Relaxed crystal structures

LiSn(NH2)3 (P21/c), relaxed in r2SCAN+rVV10:
{"group": "P2_1/c", "cell": {"a": 7.976, "b": 7.033, "c": 11.639, "beta": 134.87}, "sites": [["Li", "4e", 0.122, 0.012, 0.4703], ["Sn", "4e", 0.2041, 0.645, 0.7274], ["N", "4e", 0.1618, 0.2226, 0.9267], ["N", "4e", 0.251, 0.6977, 0.9306], ["N", "4e", 0.2537, 0.5589, 0.1973], ["H", "4e", 0.1968, 0.668, 0.4243], ["H", "4e", 0.2079, 0.217, 0.8647], ["H", "4e", 0.2753, 0.1361, 0.0245], ["H", "4e", 0.2889, 0.0191, 0.7862], ["H", "4e", 0.4072, 0.5486, 0.2256], ["H", "4e", 0.4266, 0.6944, 1.0354]]}

LiNH2 (I-4), relaxed in r2SCAN+rVV10:
{"group": "I-4", "cell": {"a": 4.902, "c": 10.21}, "sites": [["Li", "2a", 0, 0, 0], ["Li", "2c", 0, 0.5, 0.25], ["Li", "4f", 0, 0.5, 0.0069], ["N", "8g", 0.2329, 0.2444, 0.1165], ["H", "8g", 0.2301, 0.1066, 0.1915], ["H", "8g", 0.4212, 0.3305, 0.1258]]}

Li3BN2 (P42/mnm), relaxed in r2SCAN+rVV10:
{"group": "P4_2/mnm", "cell": {"a": 4.625, "c": 5.15}, "sites": [["Li", "2b", 0, 0, 0.5], ["Li", "4d", 0, 0.5, 0.25], ["B", "2a", 0, 0, 0], ["N", "4f", 0.2046, 0.2046, 0]]}

Li2B5N5(BH4)2 (P1), relaxed in r2SCAN+rVV10:
{"group": "P1", "cell": {"a": 4.331, "b": 12.526, "c": 7.336, "alpha": 101.94, "beta": 91.73, "gamma": 90}, "sites": [["Li", "1a", 0.28, 0.046, 0.406], ["Li", "1a", 0.266, 0.5572, 0.5054], ["Li", "1a", 0.7719, 0.3006, 0.4377], ["Li", "1a", 0.7752, 0.8067, 0.4838], ["B", "1a", 0.2696, 0.2389, 0.4352], ["B", "1a", 0.2793, 0.744, 0.48], ["B", "1a", 0.758, 0.4929, 0.4775], ["B", "1a", 0.7883, 0.9882, 0.4363], ["B", "1a", -0.0615, -0.0045, -0.0528], ["B", "1a", -0.06, 0.1954, -0.0535], ["B", "1a", -0.0591, 0.3974, -0.0382], ["B", "1a", -0.0593, 0.5979, -0.0317], ["B", "1a", -0.0593, 0.7972, -0.0388], ["B", "1a", 0.4394, 0.0956, -0.0538], ["B", "1a", 0.4395, 0.2961, -0.0479], ["B", "1a", 0.4417, 0.4976, -0.0343], ["B", "1a", 0.4408, 0.6983, -0.0316], ["B", "1a", 0.4396, 0.896, -0.0465], ["N", "1a", 0.2727, -0.0039, -0.048], ["N", "1a", 0.2728, 0.1949, -0.0579], ["N", "1a", 0.2743, 0.3973, -0.038], ["N", "1a", 0.2746, 0.5976, -0.0356], ["N", "1a", 0.274, 0.7979, -0.0341], ["N", "1a", 0.7727, 0.0956, -0.0524], ["N", "1a", 0.7736, 0.2963, -0.0462], ["N", "1a", 0.7749, 0.498, -0.0322], ["N", "1a", 0.7745, 0.6984, -0.0297], ["N", "1a", 0.7726, 0.8949, -0.0551], ["H", "1a", 0.144, 0.296, 0.5667], ["H", "1a", 0.4736, 0.1905, 0.5025], ["H", "1a", 0.0869, 0.1751, 0.3394], ["H", "1a", 0.3724, 0.2946, 0.3333], ["H", "1a", 0.1793, 0.8247, 0.5826], ["H", "1a", 0.4599, 0.7021, 0.5751], ["H", "1a", 0.073, 0.6804, 0.412], ["H", "1a", 0.4073, 0.7693, 0.3496], ["H", "1a", 0.6119, 0.5299, 0.3607], ["H", "1a", 0.9586, 0.4358, 0.3943], ["H", "1a", 0.5926, 0.4404, 0.5591], ["H", "1a", -0.1322, 0.5665, 0.5963], ["H", "1a", 0.6806, 0.0327, 0.3165], ["H", "1a", 0.9519, 0.9149, 0.3559], ["H", "1a", 0.5861, 0.9526, 0.5202], ["H", "1a", -0.0637, 1.0534, 0.5525]]}

LiBeB2N3 (Cmcm), relaxed in r2SCAN+rVV10:
{"group": "Cmcm", "cell": {"a": 7.773, "b": 4.548, "c": 7.029}, "sites": [["Li", "4a", 0, 0, 0], ["Be", "4c", 0, 0.3484, 0.25], ["B", "8g", 0.1705, 0.8348, 0.25], ["N", "4c", 0, 0.6983, 0.25], ["N", "8g", 0.1744, 0.1558, 0.25]]}

LiBeN (P63/mmc), relaxed in r2SCAN+rVV10:
{"group": "P6_3/mmc", "cell": {"a": 2.862, "c": 6.468}, "sites": [["Li", "2a", 0, 0, 0], ["Be", "2c", "1/3", "2/3", 0.25], ["N", "2d", "1/3", "2/3", 0.75]]}

LiBeBN2 (Pmma), relaxed in r2SCAN+rVV10:
{"group": "Pmma", "cell": {"a": 6.797, "b": 2.633, "c": 4.705}, "sites": [["Li", "2a", 0, 0, 0], ["Be", "2e", 0.25, 0, 0.3398], ["B", "2f", 0.25, 0.5, 0.8336], ["N", "2e", 0.25, 0, 0.6847], ["N", "2f", 0.25, 0.5, 0.1424]]}

LiBeB3N4 (P63/mmc), relaxed in r2SCAN+rVV10:
{"group": "P6_3/mmc", "cell": {"a": 5.16, "c": 7.078}, "sites": [["Li", "2a", 0, 0, 0], ["Be", "2c", "1/3", "2/3", 0.25], ["B", "6h", 0.8335, 0.667, 0.25], ["N", "6h", 0.1581, 0.3162, 0.25], ["N", "2d", "1/3", "2/3", 0.75]]}

LiBeB4N5 (Cmcm), relaxed in r2SCAN+rVV10:
{"group": "Cmcm", "cell": {"a": 12.785, "b": 4.449, "c": 6.977}, "sites": [["Li", "4a", 0, 0, 0], ["Be", "4c", 0, 0.3489, 0.25], ["B", "8g", 0.1037, 0.8366, 0.25], ["B", "8g", 0.2023, 0.3289, 0.25], ["N", "4c", 0, 0.6994, 0.25], ["N", "8g", 0.1058, 0.1605, 0.25], ["N", "8g", 0.1999, 0.6606, 0.25]]}

LiBeB4N5 (Cmcm), relaxed in r2SCAN:
{"group": "Cmcm", "cell": {"a": 12.79, "b": 4.448, "c": 7.186}, "sites": [["Li", "4a", 0, 0, 0], ["Be", "4c", 0, 0.351, 0.25], ["B", "8g", 0.1036, 0.8401, 0.25], ["B", "8g", 0.2023, 0.3322, 0.25], ["N", "4c", 0, 0.7023, 0.25], ["N", "8g", 0.1059, 0.1638, 0.25], ["N", "8g", 0.1998, 0.664, 0.25]]}

LiBeB4N5 (Pbcm), relaxed in r2SCAN+rVV10:
{"group": "Pbcm", "cell": {"a": 12.787, "b": 4.45, "c": 6.967}, "sites": [["Li", "4c", 0.1534, 0.25, 0], ["Be", "4d", 0.1519, 0.5995, 0.25], ["B", "4d", 0.0492, 0.0861, 0.25], ["B", "4d", 0.2569, 0.0879, 0.25], ["B", "4d", 0.3545, 0.5804, 0.25], ["B", "4d", 0.4507, 0.0809, 0.25], ["N", "4d", 0.1534, 0.9503, 0.25], ["N", "4d", 0.0458, 0.4096, 0.25], ["N", "4d", 0.2581, 0.4119, 0.25], ["N", "4d", 0.3531, 0.9118, 0.25], ["N", "4d", 0.452, 0.4127, 0.25]]}

LiBeB4N5 (C2/c), relaxed in r2SCAN+rVV10:
{"group": "C2/c", "cell": {"a": 12.833, "b": 4.421, "c": 8.919, "beta": 126.69}, "sites": [["Li", "4a", 0, 0, 0], ["Be", "4e", 0, 0.8449, 0.25], ["B", "8f", 0.0992, 0.3549, 0.247], ["B", "8f", 0.2044, 0.8405, 0.2526], ["N", "4e", 0, 0.2033, 0.25], ["N", "8f", 0.1019, 0.6774, 0.2349], ["N", "8f", 0.1937, 0.1747, 0.2393]]}
